Relaxed structures from a DFT study of perovskite SrTiO3 with 1 Zr for Ti in 4 formula units; (111) film at -2% biaxial strain

They can include metastable forms, forms that only their symmetry keeps from distorting, and reference structures, such as a clean host or a free molecule. Many lattices were held, and may come from another functional. Learned potentials proposed many of the starting structures, and made any amorphous part.

A crystal, started in the perovskite structure (12 O, 4 Sr, 3 Ti and 1 Zr atoms), relaxed in PBEsol while clamped as a (111) film:
20
Lattice="3.9194 3.9453 0.1397 3.8683 -3.8683 0 -0.0511 -0.077 -7.8763" pbc="T T T"
O 3.894 -2.342 -6.106
Ti 5.777 -1.939 -5.984
O 5.398 -0.051 -5.881
O 2.275 0.04 -5.879
Zr 5.794 1.967 -5.827
O 3.784 2.317 -5.65
Sr 3.852 -3.853 -3.933
O 2.114 -1.956 -3.919
O 5.609 -1.907 -3.886
Sr 3.825 0.032 -3.881
O 3.888 1.906 -2.092
Ti 5.766 -1.9 -2.031
O 1.84 0.022 -1.992
O 5.913 0.059 -1.895
Ti 5.798 2 -1.893
O 3.865 -1.824 -1.792
Sr 3.878 0.048 -0.071
Sr 7.741 0.063 -0.017
O 2.14 1.995 0.02
O 5.643 2.038 0.018

A crystal, started in the perovskite structure (12 O, 4 Sr, 3 Ti and 1 Zr atoms), relaxed in r2SCAN+rVV10 while clamped as a (111) film:
20
Lattice="3.9265 3.9459 0.1424 3.8739 -3.8739 0 -0.0527 -0.0721 -7.8901" pbc="T T T"
O 3.899 -2.336 -6.088
Ti 5.784 -1.941 -5.986
O 5.411 -0.05 -5.903
O 2.272 0.045 -5.88
Zr 5.804 1.969 -5.835
O 3.789 2.322 -5.693
Sr 3.859 -3.862 -3.939
O 2.076 -1.968 -3.925
O 5.647 -1.896 -3.891
Sr 3.84 0.031 -3.88
O 3.89 1.912 -2.065
Ti 5.785 -1.906 -2.027
O 1.846 0.023 -2.007
O 5.911 0.056 -1.889
Ti 5.817 1.998 -1.892
O 3.867 -1.834 -1.829
Sr 3.883 0.041 -0.072
Sr 7.756 0.061 -0.01
O 2.11 1.983 0.02
O 5.684 2.048 0.018

A crystal, started in the perovskite structure (12 O, 4 Sr, 3 Ti and 1 Zr atoms), relaxed in LDA while clamped as a (111) film:
20
Lattice="3.8811 3.9147 0.1432 3.83 -3.83 0 -0.0511 -0.0847 -7.8032" pbc="T T T"
O 3.856 -2.345 -6.057
Ti 5.72 -1.92 -5.905
O 5.322 -0.052 -5.83
O 2.274 0.036 -5.827
Zr 5.74 1.951 -5.769
O 3.742 2.316 -5.589
Sr 3.825 -3.812 -3.887
O 2.092 -1.943 -3.884
O 5.54 -1.895 -3.857
Sr 3.798 0.036 -3.835
O 3.839 1.884 -2.082
Ti 1.887 -1.913 -2.01
Ti 5.736 -1.868 -1.994
O 1.809 0.018 -1.973
O 5.848 0.058 -1.881
O 3.816 -1.808 -1.771
Sr 3.849 0.055 -0.069
Sr 7.666 0.068 -0.011
O 2.117 1.978 0.014
O 5.561 2.015 0.019
